Relaxed structures from a DFT study of these cases:
- an O vacancy with added N near the interface of amorphous Al2O3 on amorphous InGaZnO4
- an O vacancy near the interface of amorphous Al2O3 on amorphous InGaZnO4

They can include metastable forms and reference structures, such as a clean host or a free molecule. Learned potentials proposed many of the starting structures, and made any amorphous part.

A periodic cell (Al52Ga20In20NO157Zn20, charge +3), relaxed in r2SCAN:
270
Lattice="11 0 0 0 11 0 0 0 25.6374" pbc="T T T"
O 9.691 6.29 0.14
O 7.654 9.45 0.156
O 0.253 9.898 0.222
In 2.694 3.953 0.449
O 5.899 7.261 0.612
Zn 3.506 0.531 0.74
O 1.485 7.817 0.927
Zn 6.524 10.722 0.883
In 3.799 7.615 1.021
O 5.868 3.195 1.101
Ga 5.807 5.357 1.084
O 3.938 5.473 1.223
In 9.435 9.112 1.204
Zn 10.959 3.027 1.393
O 0.037 1.089 1.542
O 9.149 3.8 1.523
In 0.456 6.162 1.539
O 3.025 2.213 1.627
O 3.359 9.758 1.591
Zn 1.493 9.634 1.857
O 5.489 0.33 2.292
O 1.066 4.342 2.299
Ga 5.913 2.106 2.539
O 9.766 7.371 2.601
O 8.845 10.448 2.659
O 6.523 5.578 2.856
Ga 10.405 0.345 3.096
O 4.448 7.732 3.082
Zn 8.48 5.936 3.273
Zn 8.946 2.98 3.398
O 7.431 1.881 3.496
Ga 2.958 2.05 3.454
O 0.438 9.729 3.467
In 4.338 9.901 3.535
O 1.2 6.71 3.575
O 4.735 2.667 3.882
Zn 5.123 4.715 4.029
Ga 10.846 7.95 4.017
O 2.892 0.337 4.052
Ga 1.457 4.805 4.065
O 10.153 1.609 4.348
O 9.407 4.573 4.325
Zn 3.044 7.092 4.286
In 6.124 7.42 4.381
O 6.185 9.487 4.417
In 7.641 10.972 4.42
O 1.807 2.968 4.505
O 3.304 5.181 4.574
Zn 1.661 10.18 5.026
O 7.994 6.902 5.08
O 3.039 8.82 5.122
O 6.28 4.157 5.522
Ga 5.644 2.423 5.621
Zn 0.118 2.781 5.652
O 10.755 8.058 5.782
O 8.972 10.177 5.815
O 0.869 4.892 5.882
O 6.657 0.983 6.006
In 8.349 4.919 6.064
O 5.097 6.804 6.124
In 2.764 3.998 6.417
O 4.074 2.273 6.596
In 8.781 8.245 6.736
Zn 0.332 6.473 6.814
O 0.993 10.685 6.762
In 3.941 8.275 6.981
In 9.952 0.451 7.137
Zn 2.712 0.869 7.147
O 9.673 2.587 7.085
O 1.435 2.496 7.207
Zn 5.655 5.413 7.44
O 9.457 6.243 7.429
O 4.198 10.365 7.356
O 1.851 7.576 7.598
In 6.369 10.826 7.749
O 7.006 8.782 7.781
O 7.405 4.455 7.856
Ga 0.914 9.171 7.863
O 4.003 4.481 8.014
O 10.178 8.917 8.447
O 8.34 0.379 8.488
O 5.999 1.882 8.632
In 8.008 2.568 8.579
Ga 4.339 2.699 8.587
In 0.209 3.079 8.812
O 3.281 1.143 9.115
Zn 8.524 5.537 9.083
O 4.205 8.286 9.093
O 10.853 0.991 9.244
O 5.915 6.096 9.322
Ga 3.865 10.175 9.282
O 1.952 9.709 9.351
Zn 2.265 7.539 9.602
O 9.436 3.844 9.669
In 6.317 8.151 9.678
O 5.66 10.399 9.893
Zn 1.558 0.503 9.993
O 1.666 3.893 10.013
Ga 9.991 7.941 10.065
O 8.309 7.111 10.218
O 0.464 6.911 10.339
O 4.489 3.39 10.41
Ga 4.691 5.256 10.387
In 9.296 0.216 10.471
Zn 5.969 1.35 10.578
O 7.877 1.773 10.675
O 3.175 6.345 10.796
Ga 2.824 2.981 11.216
O 9.735 9.36 11.253
O 2.072 1.363 11.598
In 1.176 5.321 11.604
In 9.124 3.045 11.732
O 3.396 9.332 11.784
Zn 7.482 6.37 11.987
Ga 4.212 7.48 11.98
O 5.903 8.433 11.979
O 5.399 5.893 12.06
O 5.126 1.209 12.275
O 10.984 3.592 12.283
Zn 5.019 10.3 12.346
O 10.041 0.992 12.377
O 8.095 4.656 12.464
O 2.76 4.161 12.601
Ga 0.823 1.217 12.911
Ga 9.782 8.94 13.056
O 8.29 7.778 13.248
O 0.522 8.273 13.35
Ga 2.268 9.115 13.261
Zn 4.309 4.841 13.44
O 3.21 7.351 13.488
O 0.473 5.6 13.589
Ga 5.916 1.998 13.693
O 7.786 2.179 13.731
Ga 6.665 8.439 13.801
O 1.455 10.732 13.822
O 5.842 3.802 14.026
Al 0.013 3.966 14.078
Al 7.687 4.073 14.078
O 6.237 10.194 14.069
O 0.625 2.274 14.374
O 9.49 10.03 14.51
Al 0.61 6.982 14.575
In 9.311 1.152 14.805
O 9.366 3.783 14.853
O 7.405 5.581 15.059
O 3.037 9.233 15.084
O 5.693 7.596 15.235
O 4.066 5.678 15.336
Al 3.574 7.5 15.3
O 5.311 1.444 15.394
O 10.168 7.279 15.525
Al 1.838 10.429 15.57
O 1.911 6.755 15.695
Al 6.181 10.928 15.676
O 3.001 3.361 15.788
Al 5.762 5.693 15.834
O 0.626 4.232 15.931
Al 2.376 5.024 16.038
Al 8.635 6.506 15.982
Al 9.771 9.011 15.954
Al 1.333 2.478 16.073
O 7.827 0.332 16.227
O 2.165 0.953 16.293
O 8.15 8.261 16.31
Al 4.546 2.752 16.399
O 0.384 9.673 16.371
O 10.479 1.909 16.598
Al 9.777 3.626 16.677
O 5.689 4.102 16.795
O 5.514 9.744 16.796
Al 6.489 8.206 16.921
O 8.056 2.86 17.242
O 8.941 5.205 17.165
O 3.889 7.659 17.245
O 6.618 6.37 17.39
Al 7.261 4.384 17.592
O 2.654 10.127 17.737
Al 7.861 1.199 17.77
O 2.333 5.225 17.816
Al 4.132 9.308 17.788
O 4.212 1.899 17.906
O 1.51 2.58 18.041
Al 2.561 1.012 18.126
Al 0.912 9.56 18.085
Al 2.684 6.864 18.294
O 10.344 3.624 18.523
O 6.441 0.551 18.636
Al 10.843 1.82 18.586
O 1.274 7.874 18.558
O 6.763 8.482 18.701
O 10.163 9.108 18.653
O 0.807 0.221 18.811
O 9.264 0.896 18.793
Al 1.192 4.245 18.791
Al 7.228 6.779 19.129
O 7.48 4.708 19.334
O 8.975 6.781 19.336
Al 5.026 1.476 19.433
Al 9.432 4.998 19.384
Al 10.662 7.473 19.399
O 0.223 5.664 19.561
O 4.548 9.336 19.569
Al 6.369 9.968 19.73
Al 9.463 10.375 19.654
O 3.557 6.684 19.83
O 3.29 0.828 19.902
O 2.166 4.079 20.31
O 0.468 1.978 20.432
O 5.917 2.783 20.406
O 6.009 6.374 20.369
O 7.964 10.204 20.48
Al 4.872 7.755 20.622
Al 0.969 0.249 20.68
Al 6.139 4.603 20.745
O 1.988 9.734 20.822
O 5.546 0.306 20.889
Al 3.702 10.364 20.94
Al 3.049 5.45 20.988
O 9.577 4.691 21.137
O 10.962 7.637 21.138
O 10.41 10.495 21.083
O 6.209 8.752 21.4
Al 1.428 2.962 21.477
Al 0.135 5.75 21.639
Al 6.53 1.626 21.672
O 4.447 4.575 21.682
Al 1.624 8.177 21.739
O 1.893 6.359 21.936
O 3.663 8.309 21.893
Al 7.601 9.55 22.063
O 8.201 2.144 22.191
O 7.088 4.669 22.327
Al 8.692 3.863 22.354
O 1.02 0.475 22.526
O 2.768 2.389 22.528
O 0.654 4.081 22.536
Al 10.632 10.265 22.821
O 3.833 10.847 22.769
Al 4.21 3.301 22.884
O 9.107 9.114 22.896
O 7.105 0.033 23.049
O 5.566 2.14 23.105
Al 2.479 0.821 23.325
O 10.377 6.085 23.252
O 0.787 8.882 23.334
Al 9.394 7.467 23.427
Al 4.291 8.015 23.494
Al 6.592 5.744 23.639
O 5.075 6.502 23.625
Al 5.367 10.885 23.65
Al 8.387 1.191 23.716
O 7.654 7.176 23.855
O 9.305 3.825 24.041
O 9.936 0.451 24.124
O 5.54 9.167 24.11
Al 0.076 4.303 24.172
O 4.183 3.452 24.651
O 3.094 8.287 24.722
O 2.083 0.486 24.989
O 7.518 2.007 25.044
Al 6.695 8.184 25.01
Al 1.424 8.751 24.972
Al 5.676 2.455 25.056
O 0.481 2.69 25.14
O 5.189 0.692 25.243
O 6.873 4.856 25.181
Al 0.329 0.846 25.38
O 1.1 5.188 25.361
N 9.634 7.45 25.369
Ga 8.262 3.656 25.59

A periodic cell (Al52Ga20In20NO157Zn20, charge -1), relaxed in r2SCAN:
270
Lattice="11 0 0 0 11 0 0 0 25.6374" pbc="T T T"
O 7.536 9.495 0.246
Ga 8.28 3.703 0.349
O 0.387 9.969 0.279
In 2.598 3.959 0.501
O 5.707 7.176 0.647
Zn 6.96 0.264 0.676
Zn 3.578 0.542 0.684
In 9.414 9.021 1.031
Ga 5.736 5.302 1.088
O 8.918 5.256 1.145
In 10.907 6.17 1.07
In 3.588 7.489 1.1
O 5.929 3.227 1.18
O 1.468 7.707 1.235
O 3.884 5.357 1.357
O 3.139 2.223 1.644
O 9.097 2.595 1.626
O 3.386 9.836 1.614
Zn 10.991 2.928 1.662
O 0.473 1.02 1.791
Zn 1.505 9.602 1.878
O 0.894 4.54 2.183
O 5.856 0.295 2.361
O 8.835 10.562 2.458
Ga 5.81 2.122 2.583
O 9.603 7.512 2.658
O 6.413 5.563 2.893
Zn 8.486 5.81 2.989
Ga 10.396 0.297 3.07
O 4.325 7.699 3.111
Ga 2.844 2.03 3.429
Zn 8.864 2.87 3.513
O 0.419 9.731 3.531
In 4.303 9.886 3.5
O 7.165 2.096 3.847
O 4.603 2.692 3.895
O 1.069 6.744 3.853
Zn 4.99 4.701 3.972
Ga 1.33 4.897 3.973
Ga 10.73 7.995 4.024
In 7.411 10.914 4.118
O 2.941 0.381 4.183
O 1.62 3.018 4.332
O 9.364 4.524 4.305
Zn 2.902 7.132 4.295
In 6.056 7.321 4.31
O 10.104 1.445 4.494
O 6.056 9.388 4.47
O 3.21 5.183 4.578
Zn 1.627 10.207 5.036
O 7.916 6.884 5.091
O 2.99 8.858 5.148
Ga 5.73 2.417 5.499
O 8.758 10.048 5.505
Zn 0.113 2.952 5.64
O 6.168 4.231 5.553
O 10.667 8.155 5.845
O 6.597 0.885 5.946
O 0.85 4.88 5.924
In 8.278 4.973 5.996
O 5.053 6.824 6.136
In 2.796 4.037 6.378
In 9.774 0.537 6.484
O 4.152 2.324 6.592
In 8.669 8.231 6.635
Zn 0.293 6.516 6.73
O 0.833 10.748 6.733
O 9.726 2.622 7.037
In 3.879 8.288 6.954
Zn 2.745 0.919 7.089
O 1.498 2.504 7.16
O 4.154 10.393 7.326
Zn 5.643 5.38 7.365
O 9.419 6.282 7.422
O 1.756 7.658 7.616
In 6.349 10.818 7.671
O 7.422 4.418 7.825
O 7.035 8.814 7.83
Ga 0.795 9.26 7.854
O 3.99 4.503 8.044
O 8.434 0.406 8.149
In 8.086 2.541 8.52
Ga 4.405 2.703 8.55
O 10.109 9.037 8.628
O 6.07 1.868 8.651
In 0.246 3.036 8.776
Zn 8.544 5.499 9.045
O 3.316 1.164 9.12
O 4.187 8.321 9.068
Ga 3.862 10.216 9.228
O 5.917 6.109 9.259
O 1.935 9.751 9.324
O 10.932 1.121 9.555
Zn 2.239 7.603 9.585
O 9.447 3.796 9.653
In 6.295 8.138 9.669
O 5.679 10.388 9.838
O 1.688 3.879 10
In 9.35 10.915 9.994
Zn 1.63 0.501 10.099
Ga 9.981 7.888 10.134
O 8.311 7.056 10.236
Ga 4.676 5.272 10.309
O 4.537 3.404 10.381
O 0.48 6.911 10.382
Zn 6.102 1.269 10.557
O 8.057 1.499 10.59
O 3.189 6.393 10.756
Ga 2.877 2.985 11.182
O 9.752 9.356 11.301
In 1.204 5.306 11.589
O 2.179 1.375 11.689
In 9.206 2.835 11.712
O 3.388 9.349 11.806
O 5.432 5.912 11.997
Zn 7.523 6.263 11.967
Ga 4.222 7.492 11.958
O 5.899 8.468 11.957
O 5.21 1.214 12.237
O 10.97 3.657 12.261
O 8.127 4.52 12.383
Zn 5.017 10.314 12.351
O 2.838 4.214 12.528
O 10.12 1.047 12.751
Ga 0.942 1.253 13.03
Ga 9.802 8.933 13.101
O 8.31 7.739 13.213
Ga 2.301 9.116 13.31
Zn 4.358 4.88 13.413
O 0.556 8.276 13.406
O 3.267 7.351 13.497
O 0.589 5.609 13.628
Ga 5.932 2.025 13.68
O 7.786 2.169 13.756
Ga 6.699 8.432 13.76
O 1.545 10.745 13.906
O 5.879 3.831 14.006
Al 7.76 4.047 14.042
Al 0.078 3.985 14.052
O 6.263 10.188 14.052
O 1.003 2.498 14.332
Al 0.661 6.98 14.633
O 9.501 9.929 14.595
In 9.32 1.064 14.774
O 9.447 3.788 14.828
O 7.48 5.575 15.017
O 3.136 9.233 15.093
O 5.749 7.603 15.211
O 4.141 5.695 15.33
Al 3.662 7.508 15.314
O 5.327 1.443 15.371
O 10.222 7.236 15.602
Al 1.969 10.437 15.647
O 1.99 6.777 15.729
Al 6.198 10.923 15.659
O 3.089 3.403 15.826
Al 5.843 5.686 15.81
Al 8.656 6.488 16.033
Al 1.425 2.52 16.077
O 0.68 4.267 16.062
Al 2.466 5.052 16.075
Al 9.848 8.974 16.063
O 7.839 0.305 16.212
O 2.267 0.999 16.307
O 8.201 8.243 16.35
Al 4.61 2.757 16.407
O 0.487 9.665 16.37
O 10.547 1.87 16.465
Al 9.832 3.571 16.654
O 5.761 4.098 16.762
O 5.542 9.745 16.783
Al 6.527 8.216 16.925
O 8.085 2.8 17.229
O 8.938 5.14 17.174
O 3.973 7.661 17.287
O 6.661 6.388 17.352
Al 7.295 4.317 17.614
O 2.747 10.162 17.692
Al 7.909 1.144 17.769
O 2.532 5.215 17.848
Al 4.207 9.307 17.847
O 4.311 1.939 17.927
Al 2.647 1.057 18.146
O 1.553 2.589 18.051
Al 1.002 9.589 18.085
Al 2.748 6.877 18.336
O 10.328 3.517 18.484
O 6.494 0.527 18.635
Al 10.895 1.793 18.632
Al 1.165 4.311 18.639
O 1.386 7.949 18.554
O 10.2 9.102 18.558
O 6.755 8.5 18.703
O 0.887 0.217 18.821
O 9.334 0.812 18.751
O 0.126 5.754 18.875
Al 7.212 6.785 19.14
Al 9.469 5.048 19.209
O 7.48 4.743 19.32
O 8.951 6.837 19.317
Al 10.706 7.443 19.273
Al 5.134 1.513 19.471
O 4.56 9.342 19.629
Al 9.488 10.305 19.664
Al 6.389 9.962 19.796
O 3.348 0.895 19.884
O 3.466 6.742 19.949
O 1.881 4.251 20.341
O 5.955 6.387 20.335
O 0.454 1.932 20.431
O 6.011 2.799 20.448
O 8 10.174 20.511
Al 0.983 0.216 20.719
Al 6.162 4.621 20.783
Al 4.85 7.761 20.753
O 2.073 9.771 20.835
O 5.576 0.351 20.868
O 9.784 4.708 20.932
Al 3.765 10.477 20.947
O 0.116 7.489 21
Al 2.951 5.48 21.064
O 10.456 10.388 21.088
O 6.212 8.773 21.446
Al 1.298 3.007 21.477
O 4.386 4.572 21.616
Al 6.616 1.653 21.829
Al 0.052 5.799 21.821
Al 1.666 8.196 21.787
O 3.617 8.257 22.011
Al 7.602 9.605 22.143
O 1.827 6.288 22.158
O 8.282 2.343 22.259
O 7.187 4.859 22.292
Al 8.886 4.23 22.405
O 1.015 0.511 22.522
O 2.707 2.484 22.491
O 0.434 3.979 22.638
O 3.878 10.948 22.752
Al 4.159 3.388 22.919
Al 10.62 10.249 22.887
O 6.973 0.089 22.998
O 9.073 9.075 22.982
O 5.624 2.413 23.119
O 9.747 5.94 23.062
Al 2.487 0.883 23.299
O 0.816 8.912 23.273
O 4.995 6.419 23.573
Al 4.124 7.896 23.647
Al 6.561 5.764 23.699
Al 9.271 7.46 23.813
Al 5.349 10.823 23.753
Al 8.757 1.748 23.879
O 10.027 0.534 24.194
O 9.332 3.551 24.216
O 7.538 7.184 24.16
Al 0.123 3.921 24.339
O 5.338 9.117 24.252
O 4.08 3.485 24.687
O 2.82 8.027 24.787
O 2.199 0.612 24.965
Al 5.738 2.666 25.01
Al 1.031 8.408 25.045
O 6.681 4.598 25.072
O 5.22 0.827 25.228
O 7.527 1.957 25.169
O 1.06 5.118 25.195
Al 6.553 8.236 25.206
N 10.281 7.655 25.302
O 0.573 2.576 25.372
Al 0.498 0.755 25.546

A periodic cell (Al52Ga20In20NO157Zn20, net moment 1 μB), relaxed in r2SCAN:
270
Lattice="11 0 0 0 11 0 0 0 25.6374" pbc="T T T"
O 7.542 9.49 0.232
O 0.279 9.863 0.224
Ga 8.326 3.773 0.304
In 2.594 3.955 0.508
Zn 6.924 0.254 0.67
Zn 3.542 0.539 0.683
O 5.731 7.177 0.653
Ga 5.715 5.293 1.089
O 9.013 5.351 1.085
In 3.621 7.514 1.089
In 9.354 9.015 1.105
O 5.846 3.221 1.176
In 0.005 6.159 1.23
O 1.463 7.708 1.166
O 3.863 5.383 1.334
O 3.065 2.198 1.645
O 9.097 2.689 1.609
Zn 0.011 2.868 1.633
O 3.355 9.809 1.595
O 0.389 0.927 1.721
Zn 1.47 9.618 1.842
O 0.944 4.452 2.201
O 5.828 0.284 2.349
O 8.805 10.556 2.487
Ga 5.83 2.113 2.58
O 9.634 7.503 2.635
O 6.424 5.548 2.875
Zn 8.47 5.797 2.966
Ga 10.38 0.267 3.098
O 4.332 7.691 3.102
Ga 2.865 2.022 3.447
Zn 8.88 2.865 3.519
O 0.42 9.706 3.513
In 4.295 9.874 3.486
O 1.065 6.705 3.719
O 7.191 2.068 3.824
O 4.617 2.676 3.891
Zn 5.009 4.691 3.986
Ga 1.354 4.861 3.99
Ga 10.751 7.969 4.031
O 2.925 0.351 4.149
In 7.398 10.909 4.151
O 9.359 4.543 4.274
Zn 2.895 7.111 4.272
In 6.055 7.319 4.326
O 1.651 2.993 4.382
O 10.122 1.448 4.485
O 6.043 9.384 4.47
O 3.22 5.178 4.571
Zn 1.628 10.191 5.041
O 7.929 6.89 5.073
O 2.972 8.824 5.134
Ga 5.713 2.411 5.519
O 6.183 4.214 5.541
O 8.783 10.049 5.506
Zn 0.129 2.941 5.671
O 10.681 8.122 5.829
O 0.857 4.897 5.907
O 6.591 0.884 5.951
In 8.289 4.973 5.989
O 5.052 6.812 6.138
In 2.797 4.036 6.391
In 9.777 0.541 6.508
O 4.136 2.315 6.592
In 8.684 8.231 6.646
O 0.839 10.743 6.731
Zn 0.297 6.509 6.776
O 9.709 2.63 7.022
In 3.875 8.282 6.952
Zn 2.728 0.919 7.115
O 1.488 2.519 7.188
O 4.14 10.387 7.321
Zn 5.649 5.386 7.385
O 9.421 6.277 7.42
O 1.755 7.661 7.623
In 6.345 10.815 7.682
O 7.422 4.427 7.815
O 7.032 8.806 7.818
Ga 0.804 9.27 7.878
O 3.996 4.5 8.038
O 8.429 0.408 8.16
In 8.077 2.547 8.522
O 6.064 1.873 8.647
Ga 4.399 2.705 8.562
O 10.106 9.026 8.608
In 0.241 3.043 8.808
O 3.316 1.162 9.123
Zn 8.532 5.505 9.051
O 4.189 8.317 9.064
Ga 3.863 10.21 9.231
O 5.922 6.105 9.275
O 1.938 9.752 9.338
O 10.935 1.1 9.517
Zn 2.245 7.598 9.592
O 9.436 3.798 9.654
In 6.298 8.14 9.671
O 5.683 10.389 9.825
O 1.691 3.89 10.01
In 9.341 10.935 10.02
Zn 1.63 0.503 10.11
Ga 9.981 7.894 10.131
O 8.311 7.064 10.234
Ga 4.686 5.276 10.339
O 4.534 3.409 10.387
O 0.48 6.913 10.377
Zn 6.093 1.269 10.559
O 8.046 1.515 10.591
O 3.194 6.396 10.767
Ga 2.876 2.994 11.194
O 9.754 9.361 11.297
In 1.202 5.316 11.599
O 2.168 1.387 11.691
In 9.184 2.848 11.73
O 3.387 9.358 11.807
O 5.432 5.921 12.017
Zn 7.524 6.279 11.975
Ga 4.222 7.502 11.968
O 5.897 8.476 11.958
O 5.203 1.219 12.238
O 10.956 3.669 12.261
O 8.114 4.534 12.391
Zn 5.007 10.321 12.374
O 2.835 4.222 12.538
O 10.109 1.049 12.738
Ga 0.928 1.261 13.029
Ga 9.799 8.942 13.101
O 8.306 7.75 13.216
Ga 2.293 9.123 13.308
Zn 4.35 4.888 13.428
O 0.549 8.281 13.404
O 3.257 7.361 13.5
O 0.591 5.614 13.637
Ga 5.926 2.032 13.681
O 7.782 2.179 13.751
Ga 6.695 8.438 13.765
O 1.532 10.751 13.899
O 5.871 3.836 14.016
Al 0.065 3.994 14.053
Al 7.748 4.058 14.05
O 6.255 10.193 14.055
O 0.981 2.503 14.335
Al 0.656 6.99 14.637
O 9.491 9.938 14.595
In 9.312 1.071 14.774
O 9.436 3.802 14.833
O 7.47 5.584 15.027
O 3.127 9.245 15.095
O 5.741 7.611 15.216
O 4.129 5.704 15.335
Al 3.652 7.517 15.316
O 5.319 1.451 15.372
O 10.215 7.245 15.603
Al 1.955 10.447 15.638
O 1.981 6.788 15.739
Al 6.189 10.932 15.661
O 3.075 3.409 15.824
Al 5.83 5.695 15.818
Al 8.653 6.495 16.033
Al 1.412 2.527 16.077
O 0.669 4.272 16.073
Al 2.454 5.058 16.076
Al 9.837 8.982 16.065
O 7.83 0.315 16.213
O 2.253 1.005 16.306
Al 4.6 2.766 16.405
O 8.191 8.247 16.352
O 0.478 9.673 16.366
O 10.535 1.878 16.471
Al 9.822 3.582 16.657
O 5.748 4.107 16.77
O 5.537 9.754 16.788
Al 6.518 8.221 16.926
O 8.076 2.815 17.23
O 8.931 5.154 17.185
O 3.964 7.671 17.286
O 6.648 6.394 17.363
Al 7.284 4.33 17.615
O 2.735 10.173 17.699
Al 7.899 1.159 17.765
Al 4.194 9.318 17.839
O 4.297 1.946 17.925
O 2.522 5.219 17.85
Al 2.637 1.065 18.141
O 1.541 2.592 18.056
Al 0.991 9.595 18.078
Al 2.734 6.884 18.326
O 10.318 3.524 18.493
O 10.185 9.104 18.547
O 6.483 0.543 18.636
Al 10.885 1.8 18.631
Al 1.155 4.315 18.637
O 1.376 7.959 18.562
O 6.748 8.507 18.707
O 0.871 0.218 18.825
O 9.322 0.823 18.75
O 0.119 5.758 18.888
Al 7.206 6.793 19.141
Al 9.46 5.054 19.212
O 7.472 4.747 19.327
O 8.943 6.842 19.334
Al 10.696 7.449 19.273
Al 5.12 1.525 19.466
O 4.553 9.356 19.624
Al 9.48 10.312 19.649
Al 6.381 9.98 19.777
O 3.334 0.906 19.887
O 3.46 6.747 19.939
O 1.873 4.254 20.346
O 5.951 6.395 20.344
O 0.446 1.932 20.443
O 5.995 2.808 20.451
O 7.989 10.195 20.501
Al 0.977 0.216 20.711
Al 4.845 7.773 20.727
Al 6.156 4.629 20.78
O 2.071 9.771 20.845
O 5.565 0.361 20.872
O 9.777 4.712 20.944
Al 3.76 10.488 20.94
O 0.108 7.487 21.004
Al 2.951 5.483 21.054
O 10.451 10.378 21.074
O 6.2 8.787 21.447
Al 1.296 3.01 21.481
O 4.378 4.574 21.624
Al 6.596 1.666 21.82
Al 0.06 5.792 21.817
Al 1.67 8.185 21.767
O 3.619 8.245 22
Al 7.581 9.634 22.123
O 1.83 6.29 22.156
O 8.268 2.342 22.255
O 7.187 4.853 22.297
Al 8.874 4.197 22.39
O 0.998 0.489 22.528
O 2.691 2.469 22.51
O 0.443 3.992 22.649
O 3.865 10.942 22.754
Al 4.144 3.384 22.919
Al 10.617 10.245 22.863
O 6.973 0.108 23.006
O 9.058 9.102 22.957
O 5.614 2.414 23.128
O 9.77 5.953 23.082
Al 2.467 0.861 23.31
O 0.795 8.877 23.272
O 5.005 6.404 23.604
Al 4.152 7.888 23.621
Al 6.571 5.753 23.704
Al 9.24 7.49 23.716
Al 5.339 10.824 23.742
Al 8.709 1.724 23.876
O 7.543 7.188 24.138
O 9.999 0.526 24.185
O 9.322 3.546 24.206
O 5.349 9.116 24.24
Al 0.112 3.933 24.346
O 4.068 3.485 24.69
O 2.855 8.019 24.767
O 2.141 0.514 24.967
Al 5.719 2.644 25.023
Al 1.095 8.362 25.008
O 6.718 4.616 25.106
O 5.187 0.814 25.225
O 7.507 1.953 25.183
O 1.004 5.144 25.241
Al 6.555 8.229 25.191
O 0.583 2.56 25.342
N 10.242 7.684 25.264
Al 0.429 0.719 25.491
